Relaxed structures: Pm-3m TbZn(110) on Pm-3m MgAg(110)

8 cells of TbZn(110) on 9 of MgAg(110), with [1-10] along [2-21]; the film is strained by −1.7% and −1.7% in the plane and +1.3% along its normal. The learned potential PET-MAD placed the film on the substrate, for up to three pairs of terminations. DFT then relaxed up to 6 Å on each side of the interface, with the rest of the substrate held and the rest of the film rigid, and the same atoms of each slab alone.

The interface (45 Ag, 45 Mg, 40 Tb and 40 Zn atoms), relaxed in r2SCAN+rVV10:
170
Lattice="3.2858 9.2937 0 -13.1432 4.6468 0 0 0 35.84" pbc="T T F"
Mg 0.001 0.001 6.845
Mg -9.856 4.648 6.845
Mg -6.571 4.648 6.845
Mg -3.285 4.648 6.845
Mg 0.001 4.648 6.845
Mg -9.856 9.295 6.845
Mg -6.571 9.295 6.845
Mg -3.285 9.295 6.845
Mg 0.001 9.295 6.845
Ag -4.927 2.325 7.061
Ag -1.642 2.325 7.061
Ag -11.499 6.972 7.061
Ag -8.213 6.972 7.061
Ag -4.927 6.972 7.061
Ag -1.642 6.972 7.061
Ag 1.644 6.972 7.061
Ag -8.213 11.618 7.061
Ag -4.927 11.618 7.061
Ag -11.5 4.645 9.202
Ag -8.215 4.645 9.202
Ag -4.929 4.645 9.202
Ag -1.643 4.645 9.202
Ag 1.643 4.645 9.202
Ag -8.215 9.292 9.202
Ag -4.929 9.292 9.202
Ag -1.643 9.292 9.202
Ag 1.643 9.292 9.202
Mg -3.285 2.321 9.277
Mg 0.001 2.321 9.277
Mg -9.857 6.968 9.277
Mg -6.571 6.968 9.277
Mg -3.285 6.968 9.277
Mg 0.001 6.968 9.277
Mg -9.857 11.615 9.277
Mg -6.571 11.615 9.277
Mg -3.285 11.615 9.277
Mg 0 0 11.541
Ag -4.929 2.323 11.541
Ag -1.643 2.323 11.541
Mg -9.857 4.647 11.541
Mg -6.572 4.647 11.541
Mg -3.286 4.647 11.541
Mg 0 4.647 11.541
Ag -11.5 6.97 11.541
Ag -8.214 6.97 11.541
Ag -4.929 6.97 11.541
Ag -1.643 6.97 11.541
Ag 1.643 6.97 11.541
Mg -9.857 9.294 11.541
Mg -6.572 9.294 11.541
Mg -3.286 9.294 11.541
Mg 0 9.294 11.541
Ag -8.214 11.617 11.541
Ag -4.929 11.617 11.541
Mg -6.574 2.328 13.664
Mg -3.247 2.314 13.832
Ag 1.641 4.655 13.803
Ag -8.194 9.328 13.84
Mg -0.012 2.279 13.894
Ag -1.655 4.62 13.851
Ag -11.462 4.681 13.898
Ag -8.164 4.655 13.861
Ag -4.97 4.655 13.887
Mg -9.837 6.989 13.888
Mg -6.589 6.999 13.946
Mg -0.031 6.957 13.887
Ag -4.894 9.294 13.892
Ag -1.691 9.297 13.851
Ag 1.599 9.263 13.887
Mg -6.598 11.639 13.857
Mg -9.843 11.669 13.894
Mg -3.275 6.949 13.955
Ag -5.085 2.319 15.887
Ag -4.713 11.612 15.922
Mg 0.005 4.395 16.074
Mg -9.844 9.534 16.06
Mg -0.021 0.024 16.151
Mg -3.346 4.538 16.208
Mg -9.704 4.676 16.174
Mg -0.159 9.242 16.173
Mg -6.521 9.454 16.222
Ag -11.303 6.944 16.319
Ag -4.964 6.992 16.28
Ag 1.464 6.983 16.287
Ag -1.853 2.175 16.355
Mg -6.595 4.756 16.374
Ag -1.554 6.755 16.371
Ag -8.299 7.184 16.355
Mg -3.257 9.175 16.366
Ag -8.077 11.794 16.361
Zn 0.257 2.51 18.421
Zn -10.179 11.478 18.432
Zn -2.156 3.519 18.702
Zn -8.715 5.654 18.657
Zn -1.231 8.342 18.66
Zn -7.768 10.471 18.715
Tb -4.79 1.988 18.761
Tb -5.15 12.013 18.775
Tb 0.131 5.643 18.917
Tb -3.372 6.319 18.899
Tb -6.572 7.669 18.905
Tb -10.075 8.364 18.924
Tb -11.49 4.43 18.961
Zn -5.97 4.711 19.04
Zn -3.976 9.283 19.012
Tb 1.562 9.562 18.961
Tb -0.808 2.93 21.228
Tb -9.136 11.065 21.233
Zn -6.609 2.356 21.257
Zn -3.302 1.232 21.397
Tb -4.105 4.086 21.379
Zn 1.597 4.676 21.447
Tb -7.495 5.244 21.377
Zn -1.672 5.832 21.403
Zn -4.974 6.993 21.395
Zn -8.269 8.17 21.407
Tb -2.46 8.756 21.367
Tb -5.832 9.911 21.378
Zn -6.648 12.764 21.403
Zn -0.04 0.026 21.479
Tb -10.722 6.409 21.458
Tb 0.776 7.591 21.459
Tb -1.686 0.609 23.896
Tb -4.972 1.77 23.896
Zn 0.778 2.351 23.896
Tb -8.258 2.932 23.896
Zn -2.508 3.513 23.896
Tb -11.544 4.094 23.896
Zn -5.794 4.675 23.896
Tb -0.043 5.255 23.896
Zn -9.079 5.836 23.896
Tb -3.329 6.417 23.896
Zn 2.421 6.998 23.896
Tb -6.615 7.579 23.896
Zn -0.865 8.16 23.896
Tb -9.901 8.741 23.896
Zn -4.151 9.321 23.896
Zn -7.436 10.483 23.896
Tb -0.865 2.931 26.405
Tb -4.151 4.092 26.405
Tb -7.437 5.254 26.405
Tb -10.723 6.416 26.405
Tb 0.778 7.577 26.405
Tb -2.508 8.739 26.405
Tb -5.794 9.901 26.405
Tb -9.08 11.063 26.405
Zn -0.041 0.029 26.512
Zn -3.327 1.191 26.512
Zn -6.612 2.353 26.512
Zn -9.898 3.514 26.512
Zn 1.602 4.676 26.512
Zn -1.684 5.838 26.512
Zn -4.97 6.999 26.512
Zn -8.255 8.161 26.512
Zn 0.776 2.348 28.865
Zn -2.51 3.51 28.865
Zn -5.795 4.671 28.865
Zn -9.081 5.833 28.865
Zn 2.419 6.995 28.865
Zn -0.867 8.156 28.865
Zn -4.152 9.318 28.865
Zn -7.438 10.48 28.865
Tb -1.687 0.607 28.996
Tb -4.973 1.769 28.996
Tb -8.259 2.931 28.996
Tb -11.545 4.092 28.996
Tb -0.045 5.254 28.996
Tb -3.33 6.416 28.996
Tb -6.616 7.578 28.996
Tb -9.902 8.739 28.996

The strained slab of Pm-3m TbZn(110) alone (40 Tb and 40 Zn atoms), relaxed in r2SCAN+rVV10:
80
Lattice="3.2858 9.2937 0 -13.1432 4.6468 0 0 0 24" pbc="T T F"
Tb -1.693 0.611 6.97
Tb -4.976 1.781 6.971
Tb -8.265 2.935 6.971
Tb -11.548 4.104 6.971
Tb -0.047 5.266 6.971
Tb -3.336 6.42 6.97
Tb -6.619 7.589 6.971
Tb -9.908 8.743 6.97
Zn 0.766 2.36 7.056
Zn -2.507 3.517 7.056
Zn -5.805 4.683 7.056
Zn -9.078 5.84 7.056
Zn 2.422 7.002 7.056
Zn -0.877 8.168 7.056
Zn -4.15 9.326 7.056
Zn -7.449 10.492 7.056
Zn -0.049 0.034 9.428
Zn -3.334 1.196 9.428
Zn -6.62 2.358 9.429
Zn -9.906 3.519 9.428
Zn 1.594 4.681 9.428
Zn -1.692 5.843 9.428
Zn -4.977 7.005 9.428
Zn -8.263 8.166 9.428
Tb -0.87 2.939 9.509
Tb -4.156 4.1 9.508
Tb -7.441 5.262 9.509
Tb -10.727 6.424 9.508
Tb 0.773 7.585 9.508
Tb -2.513 8.747 9.509
Tb -5.799 9.909 9.508
Tb -9.084 11.07 9.509
Tb -1.692 0.615 11.999
Tb -4.978 1.777 11.999
Zn 0.773 2.358 11.999
Tb -8.263 2.939 11.999
Zn -2.513 3.52 11.999
Tb -11.549 4.1 11.999
Zn -5.799 4.681 11.999
Tb -0.049 5.262 11.999
Zn -9.085 5.843 11.999
Tb -3.335 6.424 11.999
Zn 2.415 7.005 11.999
Tb -6.62 7.586 11.999
Zn -0.87 8.166 11.999
Tb -9.906 8.747 11.999
Zn -4.156 9.328 11.999
Zn -7.442 10.49 11.999
Tb -0.871 2.937 14.508
Tb -4.156 4.099 14.508
Tb -7.442 5.261 14.508
Tb -10.728 6.422 14.508
Tb 0.772 7.584 14.508
Tb -2.514 8.746 14.508
Tb -5.799 9.908 14.508
Tb -9.085 11.069 14.508
Zn -0.046 0.036 14.615
Zn -3.332 1.197 14.615
Zn -6.618 2.359 14.615
Zn -9.904 3.521 14.615
Zn 1.597 4.683 14.615
Zn -1.689 5.844 14.615
Zn -4.975 7.006 14.615
Zn -8.261 8.168 14.615
Zn 0.771 2.355 16.968
Zn -2.515 3.516 16.968
Zn -5.801 4.678 16.968
Zn -9.087 5.84 16.968
Zn 2.414 7.001 16.968
Zn -0.872 8.163 16.968
Zn -4.158 9.325 16.968
Zn -7.444 10.487 16.968
Tb -1.693 0.614 17.099
Tb -4.979 1.776 17.099
Tb -8.265 2.937 17.099
Tb -11.55 4.099 17.099
Tb -0.05 5.261 17.099
Tb -3.336 6.423 17.099
Tb -6.622 7.584 17.099
Tb -9.907 8.746 17.099
